Relaxed structures from a DFT study of these cases:
- HfCl4 adsorbed on a full inhibitor layer of (dimethylamino)dimethyl(octyl)silane (bound by SiMe2(nOct)(NMe2) → SiC12H28N* + ½ H2; 1.3 per nm²) on bare Cu(111)
- the reaction HfCl4 → HfCl3* + Cl* at a full inhibitor layer of (dimethylamino)dimethyl(octyl)silane (bound by SiMe2(nOct)(NMe2) → SiC12H28N* + ½ H2; 1.3 per nm²) on bare Cu(111)
- the reaction [C12H28NSi]* + HfCl4 → Cl* + [C12H28NSi]HfCl3* at a full inhibitor layer of (dimethylamino)dimethyl(octyl)silane (bound by SiMe2(nOct)(NMe2) → SiC12H28N* + ½ H2; 1.3 per nm²) on bare Cu(111)
- HfCl4 adsorbed on a full inhibitor layer of (dimethylamino)dimethyl(octyl)silane (bound by SiMe2(nOct)(NMe2) → SiC12H28N* + ½ H2; 1.3 per nm²), less one molecule per cell, on bare Cu(111)
- the reaction HfCl4 → HfCl3* + Cl* at a full inhibitor layer of (dimethylamino)dimethyl(octyl)silane (bound by SiMe2(nOct)(NMe2) → SiC12H28N* + ½ H2; 1.3 per nm²), less one molecule per cell, on bare Cu(111)

They can include metastable forms and reference structures, such as a clean host or a free molecule. Learned potentials proposed many of the starting structures, and made any amorphous part.

A slab (C24Cl4Cu108H56HfN2Si2), relaxed in r2SCAN+rVV10 with the first 54 atoms held:
197
Lattice="13.0813 0 0 -6.5407 11.3288 0 0 0 27.5" pbc="T T F"
Cu 2.907 0 6
Cu 7.267 0 6
Cu 11.628 0 6
Cu 0.727 1.259 6
Cu 5.087 1.259 6
Cu 9.448 1.259 6
Cu -1.454 2.518 6
Cu 2.907 2.518 6
Cu 7.267 2.518 6
Cu 0.727 3.776 6
Cu 5.087 3.776 6
Cu 9.448 3.776 6
Cu -1.454 5.035 6
Cu 2.907 5.035 6
Cu 7.267 5.035 6
Cu -3.634 6.294 6
Cu 0.727 6.294 6
Cu 5.087 6.294 6
Cu -1.454 7.553 6
Cu 2.907 7.553 6
Cu 7.267 7.553 6
Cu -3.634 8.811 6
Cu 0.727 8.811 6
Cu 5.087 8.811 6
Cu -5.814 10.07 6
Cu -1.453 10.07 6
Cu 2.907 10.07 6
Cu 1.454 0 8.055
Cu 5.814 0 8.055
Cu 10.174 0 8.055
Cu -0.727 1.259 8.055
Cu 3.634 1.259 8.055
Cu 7.994 1.259 8.055
Cu 1.454 2.518 8.055
Cu 5.814 2.518 8.055
Cu 10.174 2.518 8.055
Cu -0.727 3.776 8.055
Cu 3.634 3.776 8.055
Cu 7.994 3.776 8.055
Cu -2.907 5.035 8.055
Cu 1.454 5.035 8.055
Cu 5.814 5.035 8.055
Cu -0.727 6.294 8.055
Cu 3.634 6.294 8.055
Cu 7.994 6.294 8.055
Cu -2.907 7.553 8.055
Cu 1.454 7.553 8.055
Cu 5.814 7.553 8.055
Cu -5.087 8.811 8.055
Cu -0.727 8.811 8.055
Cu 3.634 8.811 8.055
Cu -2.907 10.07 8.055
Cu 1.454 10.07 8.055
Cu 5.814 10.07 8.055
Cu 2.172 1.249 10.077
Cu 6.547 1.215 10.119
Cu 10.896 1.244 10.094
Cu -0.011 2.497 10.086
Cu 4.364 2.522 10.102
Cu 8.717 2.504 10.081
Cu 2.179 3.786 10.134
Cu 6.526 3.769 10.089
Cu 10.893 3.758 10.095
Cu -0.019 5.017 10.079
Cu 4.328 5.026 10.145
Cu 8.697 5.018 10.109
Cu -2.19 6.276 10.081
Cu 2.177 6.26 10.114
Cu 6.524 6.277 10.099
Cu 4.376 7.515 10.112
Cu 8.718 7.532 10.084
Cu 0.002 7.558 10.097
Cu -2.179 8.819 10.132
Cu 2.174 8.803 10.077
Cu 6.538 8.797 10.083
Cu -4.372 10.057 10.087
Cu -0.031 10.061 10.14
Cu 4.333 10.058 10.106
Cu -2.181 11.297 10.126
Cu 2.164 11.315 10.098
Cu 6.532 11.311 10.089
Cu 0.703 1.244 12.123
Cu 5.083 1.254 12.101
Cu 9.464 1.268 12.115
Cu 2.895 2.482 12.099
Cu 7.285 2.476 12.084
Cu 0.67 3.741 12.102
Cu 9.44 3.763 12.135
Cu -1.479 5.007 12.134
Cu 0.675 6.272 12.088
Cu 9.44 6.277 12.13
Cu -1.477 7.516 12.096
Cu 2.924 7.519 12.062
Cu 7.27 7.56 12.108
Cu -3.676 8.788 12.108
Cu 0.73 8.766 12.128
Cu 5.091 8.8 12.099
Cu 7.252 10.06 12.138
Cu -3.681 11.323 12.106
Cu 5.085 11.316 12.129
Cu 11.611 2.499 12.155
Cu 5.09 3.753 12.151
Cu 7.284 5.024 12.153
Cu 5.103 6.251 12.226
Cu 2.919 10.066 12.154
Cu 0.746 11.272 12.229
Cu 2.823 5.022 12.333
Cu -1.514 10.068 12.335
C 1.343 10.02 13.874
C 5.579 5.213 13.952
H 1.239 8.919 14.033
H 5.56 4.116 14.128
H 6.561 5.52 14.343
H 2.351 10.232 14.271
H 3.564 8.081 14.409
H 6.222 1.673 14.451
H 1.773 3.146 14.572
N 2.731 5.03 14.582
H -0.903 8.002 14.642
H 6.033 8.173 14.579
H -2.647 8.268 14.567
N -1.499 10.044 14.574
H 8.729 1.385 14.691
H 3.536 3.066 14.671
H 7.764 3.636 14.698
H 0.634 5.221 14.719
H -3.561 10.468 14.693
H 4.025 0.56 14.817
H 1.518 6.753 14.767
H -5.823 10.211 14.866
H 4.782 10.314 14.859
H -0.3 1.127 15.04
H 10.19 3.461 15.042
C 2.657 3.621 15.011
C -1.713 8.646 14.998
C 1.534 5.714 15.102
H 9.228 5.746 15.092
Si 4.264 5.803 15.116
Si 0.11 10.652 15.111
C -2.619 10.842 15.107
C 6.664 1.179 15.331
C 4.064 7.657 15.293
C 8.094 1.699 15.535
C 5.418 8.351 15.476
C 8.148 3.215 15.639
C 5.33 9.858 15.699
C 6.714 10.489 15.782
C 0.195 0.68 15.914
H 1.24 1.016 15.872
C 9.546 3.764 15.88
C 9.588 5.284 16.025
H 2.584 3.54 16.102
H -2.449 5.605 16.135
H -1.782 8.566 16.09
H 6.04 1.454 16.192
H 1.499 5.688 16.203
H 3.412 7.866 16.152
H -2.675 10.77 16.203
H 5.969 7.899 16.311
H 8.536 1.252 16.435
H 7.46 3.537 16.432
H -0.625 3.252 16.513
H -4.472 7.835 16.499
H 7.269 10.04 16.617
H 4.747 10.062 16.606
H 9.967 3.3 16.781
H 4.944 4.107 16.82
H 0.607 8.818 16.753
C 0.482 9.903 16.795
C 4.619 5.15 16.851
H 7.717 5.565 17.063
H 11.564 1.016 17.193
C -0.44 1.219 17.192
C 8.776 5.81 17.204
H 1.416 10.322 17.18
H 5.412 5.731 17.328
C -0.215 2.716 17.378
H 0.864 2.913 17.374
C -4.184 7.313 17.42
H 3.727 5.232 17.481
H -0.302 10.124 17.526
H -3.132 7.566 17.6
H -0.025 0.684 18.058
Cl 3.653 1.644 18.067
H 9.085 5.288 18.119
H 6.992 7.596 18.422
C 8.052 7.808 18.586
H 11.188 3.078 18.717
C -0.816 3.261 18.668
H -4.928 8.885 18.734
H -0.656 4.338 18.761
H -0.359 2.784 19.54
H 8.343 7.314 19.516
Cl 6.313 3.82 19.716
Hf 4.139 3.057 19.829
Cl 2.566 4.737 20.015
Cl 3.963 1.8 21.744

A slab (C24Cl4Cu108H56HfN2Si2), relaxed in r2SCAN+rVV10 with the first 54 atoms held:
197
Lattice="13.0813 0 0 -6.5407 11.3288 0 0 0 27.5" pbc="T T F"
Cu 2.907 0 6
Cu 7.267 0 6
Cu 11.628 0 6
Cu 0.727 1.259 6
Cu 5.087 1.259 6
Cu 9.448 1.259 6
Cu -1.454 2.518 6
Cu 2.907 2.518 6
Cu 7.267 2.518 6
Cu 0.727 3.776 6
Cu 5.087 3.776 6
Cu 9.448 3.776 6
Cu -1.454 5.035 6
Cu 2.907 5.035 6
Cu 7.267 5.035 6
Cu -3.634 6.294 6
Cu 0.727 6.294 6
Cu 5.087 6.294 6
Cu -1.454 7.553 6
Cu 2.907 7.553 6
Cu 7.267 7.553 6
Cu -3.634 8.811 6
Cu 0.727 8.811 6
Cu 5.087 8.811 6
Cu -5.814 10.07 6
Cu -1.453 10.07 6
Cu 2.907 10.07 6
Cu 1.454 0 8.055
Cu 5.814 0 8.055
Cu 10.174 0 8.055
Cu -0.727 1.259 8.055
Cu 3.634 1.259 8.055
Cu 7.994 1.259 8.055
Cu 1.454 2.518 8.055
Cu 5.814 2.518 8.055
Cu 10.174 2.518 8.055
Cu -0.727 3.776 8.055
Cu 3.634 3.776 8.055
Cu 7.994 3.776 8.055
Cu -2.907 5.035 8.055
Cu 1.454 5.035 8.055
Cu 5.814 5.035 8.055
Cu -0.727 6.294 8.055
Cu 3.634 6.294 8.055
Cu 7.994 6.294 8.055
Cu -2.907 7.553 8.055
Cu 1.454 7.553 8.055
Cu 5.814 7.553 8.055
Cu -5.087 8.811 8.055
Cu -0.727 8.811 8.055
Cu 3.634 8.811 8.055
Cu -2.907 10.07 8.055
Cu 1.454 10.07 8.055
Cu 5.814 10.07 8.055
Cu 6.548 1.215 10.118
Cu 10.897 1.246 10.092
Cu 2.173 1.251 10.077
Cu -0.008 2.499 10.085
Cu 4.365 2.524 10.101
Cu 8.719 2.507 10.08
Cu 2.18 3.789 10.135
Cu 6.527 3.771 10.088
Cu 10.894 3.762 10.093
Cu -0.018 5.02 10.079
Cu 4.329 5.028 10.146
Cu 8.697 5.022 10.111
Cu -2.189 6.28 10.082
Cu 2.178 6.262 10.119
Cu 6.523 6.28 10.1
Cu 4.376 7.515 10.115
Cu 8.718 7.536 10.084
Cu 0.003 7.56 10.1
Cu -2.177 8.821 10.135
Cu 2.175 8.805 10.079
Cu 6.538 8.8 10.084
Cu -4.371 10.058 10.088
Cu -0.03 10.062 10.143
Cu 4.333 10.059 10.107
Cu -2.181 11.298 10.126
Cu 2.166 11.315 10.099
Cu 6.534 11.313 10.091
Cu 0.705 1.248 12.127
Cu 5.082 1.257 12.098
Cu 9.466 1.271 12.113
Cu 2.894 2.483 12.096
Cu 7.286 2.478 12.079
Cu 11.611 2.503 12.145
Cu 0.67 3.746 12.103
Cu 9.441 3.768 12.131
Cu -1.479 5.013 12.137
Cu 0.677 6.274 12.093
Cu 9.44 6.284 12.13
Cu -1.475 7.521 12.1
Cu 2.924 7.52 12.069
Cu 7.27 7.565 12.11
Cu -3.674 8.792 12.112
Cu 0.732 8.768 12.134
Cu 5.09 8.8 12.101
Cu 7.253 10.063 12.138
Cu -3.681 11.324 12.108
Cu 5.084 11.319 12.128
Cu 5.089 3.754 12.151
Cu 7.28 5.03 12.151
Cu 5.101 6.251 12.237
Cu 2.92 10.067 12.159
Cu 0.75 11.274 12.23
Cu 2.824 5.022 12.342
Cu -1.513 10.075 12.341
C 1.35 10.03 13.883
C 5.592 5.175 13.953
H 1.233 8.933 14.049
H 5.584 4.076 14.122
H 6.575 5.485 14.339
H 2.361 10.233 14.277
H 6.25 1.697 14.411
H 7.889 3.618 14.536
H 3.578 8.027 14.462
H 1.77 3.121 14.562
N 2.743 4.997 14.594
H -0.89 8.033 14.65
H 6.058 8.105 14.592
H -2.634 8.298 14.598
N -1.487 10.074 14.587
H 8.769 1.363 14.732
H 3.534 3.028 14.651
H 0.648 5.208 14.729
H -3.549 10.495 14.722
H 4.036 0.589 14.818
H 1.548 6.729 14.804
H -5.821 10.169 14.814
H 4.785 10.236 14.861
H -0.342 1.067 14.977
C 2.659 3.583 15.004
C -1.696 8.677 15.016
H 10.258 3.47 15.072
C 1.552 5.686 15.122
Si 4.286 5.745 15.138
H 9.288 5.777 15.057
Si 0.123 10.687 15.112
C -2.603 10.875 15.122
C 6.678 1.218 15.305
C 4.095 7.597 15.333
C 8.104 1.738 15.526
C 8.179 3.256 15.534
C 5.451 8.292 15.493
C 5.356 9.8 15.696
C 6.732 10.452 15.738
C 0.184 0.645 15.846
H 1.219 1.005 15.77
C 9.564 3.793 15.861
C 9.62 5.313 15.999
H 2.593 3.486 16.094
H -2.416 5.622 16.132
H -1.749 8.6 16.108
H 6.04 1.507 16.152
H 7.434 3.647 16.235
H 1.515 5.642 16.221
H 3.46 7.801 16.206
H -2.648 10.818 16.22
H 6.012 7.851 16.328
H -0.734 3.193 16.415
H 8.504 1.347 16.471
H -4.4 7.887 16.485
H -5.767 10.028 16.568
H 4.79 10.013 16.611
H 9.917 3.335 16.794
H 4.944 4.007 16.806
H 0.626 8.888 16.794
C 0.494 9.972 16.812
C 4.645 5.059 16.861
H 7.729 5.633 16.989
C -0.434 1.188 17.129
H 11.579 0.941 17.164
H 0.793 2.945 17.237
C 8.79 5.849 17.161
H 1.421 10.408 17.194
C -0.273 2.696 17.277
H 5.46 5.614 17.332
C -4.133 7.344 17.4
H 3.77 5.142 17.513
H -0.297 10.203 17.532
H -3.076 7.565 17.589
H 0.024 0.689 17.995
H 9.061 5.307 18.078
Cl 3.399 1.657 18.209
H 7.046 7.668 18.397
C -0.864 3.234 18.573
H -0.777 4.321 18.638
C 8.111 7.848 18.567
H 11.158 2.98 18.66
H -4.839 8.92 18.729
Cl 7.005 2.645 18.915
H -0.355 2.806 19.44
H 8.386 7.335 19.493
Hf 4.87 2.518 19.768
Cl 4.147 4.554 20.564
Cl 4.92 1.05 21.535

A slab (C24Cu108H56N2Si2), relaxed in r2SCAN+rVV10 with the first 54 atoms held:
192
Lattice="13.0813 0 0 -6.5407 11.3288 0 0 0 27.5" pbc="T T F"
Cu 2.907 0 6
Cu 7.267 0 6
Cu 11.628 0 6
Cu 0.727 1.259 6
Cu 5.087 1.259 6
Cu 9.448 1.259 6
Cu -1.454 2.518 6
Cu 2.907 2.518 6
Cu 7.267 2.518 6
Cu 0.727 3.776 6
Cu 5.087 3.776 6
Cu 9.448 3.776 6
Cu -1.454 5.035 6
Cu 2.907 5.035 6
Cu 7.267 5.035 6
Cu -3.634 6.294 6
Cu 0.727 6.294 6
Cu 5.087 6.294 6
Cu -1.454 7.553 6
Cu 2.907 7.553 6
Cu 7.267 7.553 6
Cu -3.634 8.811 6
Cu 0.727 8.811 6
Cu 5.087 8.811 6
Cu -5.814 10.07 6
Cu -1.453 10.07 6
Cu 2.907 10.07 6
Cu 1.454 0 8.055
Cu 5.814 0 8.055
Cu 10.174 0 8.055
Cu -0.727 1.259 8.055
Cu 3.634 1.259 8.055
Cu 7.994 1.259 8.055
Cu 1.454 2.518 8.055
Cu 5.814 2.518 8.055
Cu 10.174 2.518 8.055
Cu -0.727 3.776 8.055
Cu 3.634 3.776 8.055
Cu 7.994 3.776 8.055
Cu -2.907 5.035 8.055
Cu 1.454 5.035 8.055
Cu 5.814 5.035 8.055
Cu -0.727 6.294 8.055
Cu 3.634 6.294 8.055
Cu 7.994 6.294 8.055
Cu -2.907 7.553 8.055
Cu 1.454 7.553 8.055
Cu 5.814 7.553 8.055
Cu -5.087 8.811 8.055
Cu -0.727 8.811 8.055
Cu 3.634 8.811 8.055
Cu -2.907 10.07 8.055
Cu 1.454 10.07 8.055
Cu 5.814 10.07 8.055
Cu 6.548 1.216 10.118
Cu 10.896 1.246 10.091
Cu 2.173 1.25 10.077
Cu -0.008 2.498 10.085
Cu 4.364 2.524 10.102
Cu 8.718 2.507 10.081
Cu 2.18 3.788 10.135
Cu 6.526 3.771 10.089
Cu 10.893 3.762 10.093
Cu -0.018 5.019 10.079
Cu 4.329 5.026 10.147
Cu 8.697 5.021 10.112
Cu -2.19 6.28 10.082
Cu 2.178 6.261 10.118
Cu 6.524 6.279 10.101
Cu 4.375 7.514 10.113
Cu 8.719 7.535 10.085
Cu 0.003 7.559 10.098
Cu -2.177 8.822 10.135
Cu 2.175 8.804 10.078
Cu 6.538 8.8 10.083
Cu -4.37 10.058 10.088
Cu -0.03 10.062 10.141
Cu 4.334 10.059 10.106
Cu -2.181 11.298 10.126
Cu 2.166 11.316 10.098
Cu 6.534 11.313 10.09
Cu 0.705 1.247 12.127
Cu 5.083 1.258 12.099
Cu 9.465 1.272 12.112
Cu 2.894 2.482 12.097
Cu 7.285 2.479 12.083
Cu 11.612 2.503 12.143
Cu 0.67 3.744 12.103
Cu 9.44 3.767 12.133
Cu -1.479 5.013 12.136
Cu 0.676 6.272 12.093
Cu 9.44 6.284 12.131
Cu -1.475 7.521 12.101
Cu 2.924 7.518 12.066
Cu 7.271 7.564 12.11
Cu -3.673 8.792 12.114
Cu 0.73 8.767 12.128
Cu 5.09 8.799 12.096
Cu 7.254 10.063 12.137
Cu -3.68 11.323 12.109
Cu 5.085 11.319 12.126
Cu 5.089 3.755 12.156
Cu 7.28 5.028 12.153
Cu 5.101 6.25 12.236
Cu 2.92 10.068 12.154
Cu 0.749 11.276 12.227
Cu 2.822 5.019 12.347
Cu -1.511 10.076 12.341
C 1.363 10.024 13.867
C 5.581 5.182 13.956
H 1.247 8.926 14.034
H 5.571 4.084 14.13
H 6.565 5.492 14.341
H 2.374 10.226 14.263
H 3.563 8.033 14.416
H 6.262 1.69 14.468
H 1.78 3.11 14.588
N 2.738 4.993 14.599
H 6.039 8.119 14.574
H -2.653 8.329 14.602
N -1.475 10.085 14.594
H 8.777 1.392 14.691
H 3.544 3.032 14.657
H 7.814 3.638 14.658
H 0.641 5.186 14.73
H -0.913 8.035 14.653
H -3.531 10.531 14.746
H 4.071 0.614 14.8
H 1.528 6.715 14.797
H -5.831 10.182 14.811
H 4.777 10.258 14.816
H -0.327 1.089 14.966
H 10.237 3.479 15.018
C 2.67 3.581 15.018
H 9.289 5.767 15.034
C -1.708 8.692 15.021
C 1.541 5.674 15.121
Si 4.274 5.761 15.14
Si 0.147 10.668 15.114
C -2.576 10.908 15.128
C 6.714 1.194 15.341
C 4.07 7.615 15.299
C 8.143 1.718 15.531
C 5.423 8.312 15.467
C 8.193 3.236 15.608
C 5.33 9.821 15.662
C 6.709 10.464 15.728
C 0.171 0.655 15.846
H 1.211 1.006 15.803
C 9.588 3.792 15.848
C 9.631 5.313 15.977
H 2.617 3.488 16.11
H -2.407 5.633 16.101
H -1.761 8.613 16.113
H 6.099 1.467 16.21
H 1.503 5.637 16.221
H 3.423 7.83 16.162
H -2.611 10.874 16.228
H 5.976 7.876 16.31
H 8.588 1.288 16.438
H -0.678 3.222 16.439
H 7.502 3.574 16.389
H -4.379 7.888 16.463
H 4.75 10.041 16.566
H 7.274 10.03 16.564
H 0.648 8.822 16.737
H 10.004 3.341 16.757
C 0.539 9.908 16.788
H 4.931 4.073 16.881
C 4.641 5.125 16.873
H 7.738 5.641 16.958
H 11.526 0.984 17.102
C -0.479 1.192 17.117
C 8.799 5.849 17.138
H 1.486 10.313 17.155
C -0.269 2.69 17.306
H 0.806 2.9 17.311
H 5.467 5.694 17.308
C -4.118 7.343 17.379
H 3.781 5.246 17.539
H -0.226 10.136 17.536
H -3.062 7.56 17.575
H -0.076 0.658 17.988
H 9.064 5.304 18.055
H 7.056 7.671 18.366
C 8.121 7.849 18.542
H 11.123 2.995 18.636
C -0.89 3.222 18.59
H -0.779 4.305 18.676
H -4.829 8.922 18.701
H -0.423 2.766 19.467
H 8.389 7.338 19.47

A slab (C24Cu108H56N2Si2), relaxed in r2SCAN+rVV10 with the first 54 atoms held:
192
Lattice="13.0813 0 0 -6.5407 11.3288 0 0 0 27.5" pbc="T T F"
Cu 2.907 0 6
Cu 7.267 0 6
Cu 11.628 0 6
Cu 0.727 1.259 6
Cu 5.087 1.259 6
Cu 9.448 1.259 6
Cu -1.454 2.518 6
Cu 2.907 2.518 6
Cu 7.267 2.518 6
Cu 0.727 3.776 6
Cu 5.087 3.776 6
Cu 9.448 3.776 6
Cu -1.454 5.035 6
Cu 2.907 5.035 6
Cu 7.267 5.035 6
Cu -3.634 6.294 6
Cu 0.727 6.294 6
Cu 5.087 6.294 6
Cu -1.454 7.553 6
Cu 2.907 7.553 6
Cu 7.267 7.553 6
Cu -3.634 8.811 6
Cu 0.727 8.811 6
Cu 5.087 8.811 6
Cu -5.814 10.07 6
Cu -1.453 10.07 6
Cu 2.907 10.07 6
Cu 1.454 0 8.055
Cu 5.814 0 8.055
Cu 10.174 0 8.055
Cu -0.727 1.259 8.055
Cu 3.634 1.259 8.055
Cu 7.994 1.259 8.055
Cu 1.454 2.518 8.055
Cu 5.814 2.518 8.055
Cu 10.174 2.518 8.055
Cu -0.727 3.776 8.055
Cu 3.634 3.776 8.055
Cu 7.994 3.776 8.055
Cu -2.907 5.035 8.055
Cu 1.454 5.035 8.055
Cu 5.814 5.035 8.055
Cu -0.727 6.294 8.055
Cu 3.634 6.294 8.055
Cu 7.994 6.294 8.055
Cu -2.907 7.553 8.055
Cu 1.454 7.553 8.055
Cu 5.814 7.553 8.055
Cu -5.087 8.811 8.055
Cu -0.727 8.811 8.055
Cu 3.634 8.811 8.055
Cu -2.907 10.07 8.055
Cu 1.454 10.07 8.055
Cu 5.814 10.07 8.055
Cu 2.176 1.243 10.084
Cu 10.903 1.246 10.085
Cu 6.534 1.259 10.095
Cu -0.001 2.502 10.095
Cu 4.355 2.518 10.092
Cu 8.711 2.51 10.094
Cu 2.171 3.762 10.081
Cu 6.534 3.768 10.086
Cu 10.895 3.764 10.085
Cu -0.007 5.027 10.099
Cu 4.372 5.034 10.138
Cu 8.686 5.019 10.116
Cu -2.187 6.276 10.08
Cu 2.172 6.288 10.084
Cu 4.364 7.521 10.136
Cu 8.714 7.531 10.081
Cu 0.006 7.557 10.105
Cu -2.177 8.813 10.128
Cu 2.16 8.808 10.089
Cu 6.539 8.796 10.086
Cu -4.37 10.057 10.087
Cu 4.353 10.055 10.086
Cu -2.175 11.284 10.122
Cu 2.169 11.313 10.083
Cu 6.537 11.316 10.097
Cu 6.52 6.263 10.166
Cu -0.02 10.034 10.171
Cu 7.273 0.022 12.096
Cu 0.717 1.247 12.145
Cu 5.059 1.228 12.083
Cu 9.463 1.253 12.102
Cu 2.887 2.497 12.12
Cu 7.283 2.515 12.138
Cu 11.632 2.5 12.127
Cu 5.082 3.735 12.137
Cu 0.714 3.753 12.137
Cu 9.486 3.759 12.117
Cu -1.459 5.009 12.14
Cu 2.878 5.002 12.093
Cu 0.712 6.258 12.117
Cu 9.431 6.266 12.112
Cu -1.476 7.499 12.076
Cu 2.887 7.543 12.096
Cu 7.268 7.546 12.122
Cu -3.675 8.791 12.096
Cu 5.092 8.826 12.105
Cu 2.92 10.078 12.101
Cu 7.256 10.059 12.145
Cu -3.673 11.316 12.112
Cu 5.089 11.321 12.134
Cu 7.258 4.986 12.254
Cu 5.059 6.31 12.343
Cu 0.758 8.784 12.262
Cu -1.472 10.049 12.346
C 6.58 3.921 13.912
H 5.615 3.378 14.055
C 1.102 8.486 14.212
H 7.28 0.667 14.269
H 7.322 3.213 14.318
H -1.683 7.731 14.447
H 2.862 6.185 14.504
H 0.778 7.481 14.498
H 4.182 8.219 14.513
H -3.228 8.603 14.462
H 2.156 8.565 14.501
N -1.513 9.847 14.526
N 4.968 6.268 14.624
H 2.926 10.861 14.599
H 9.388 2.021 14.665
H 3.636 4.61 14.689
H -3.293 10.973 14.716
H 4.736 0.592 14.832
H 11.574 0.924 14.813
H 0.648 5.181 14.807
H 7.865 7.173 14.756
H 5.9 8.158 14.876
C -2.211 8.595 14.87
H 0.591 2.558 14.973
C 3.682 5.657 15.001
H -1.652 3.424 15.139
C 4.946 7.669 15.073
C -2.269 10.972 15.107
C 7.478 0.115 15.206
Si 6.364 5.27 15.177
Si 0.167 9.74 15.182
C 8.988 0.06 15.44
H 8.73 5.884 15.542
C 9.629 1.432 15.566
C 7.781 6.434 15.565
C 11.14 1.378 15.718
C -1.322 2.749 15.94
C 0.421 5.246 15.879
H 6.997 0.704 15.999
C 0.2 2.712 15.99
H -0.652 5.438 15.966
H -2.278 8.461 15.956
H 3.516 5.71 16.086
H 4.706 7.751 16.143
H 7.745 9.098 16.068
H -2.32 10.898 16.201
H 0.948 6.112 16.285
H 2.675 10.799 16.337
H 9.183 1.97 16.414
H 11.409 0.714 16.551
H 0.518 1.841 16.575
H 5.141 3.631 16.621
H 1.913 3.864 16.584
C 0.822 3.965 16.595
C 5.905 4.395 16.782
H -1.713 3.17 16.877
C 7.558 7.133 16.926
H -3.946 8.599 17.006
C 8.044 8.577 16.988
C 0.036 9.226 16.991
H -0.271 8.187 17.118
H 6.797 3.887 17.164
H 6.493 7.143 17.178
H -5.256 11.225 17.207
H 3.273 1.348 17.394
H 1.022 9.329 17.452
H 5.55 5.065 17.568
H -0.651 9.859 17.561
H 0.534 4.036 17.651
H 8.029 6.546 17.721
H 6.394 9.303 18.14
H -3.054 10.289 18.142
C 7.488 9.345 18.183
C -5.142 10.805 18.214
C 3.373 1.087 18.455
H 4.446 1.107 18.676
C -3.698 10.998 18.672
H 0.732 0.052 18.863
H 1.605 2.208 19.048
H 3.1 3.129 19.143
H 7.777 8.846 19.116
C 2.665 2.14 19.299
H -3.618 10.739 19.735
H 2.742 1.903 20.363
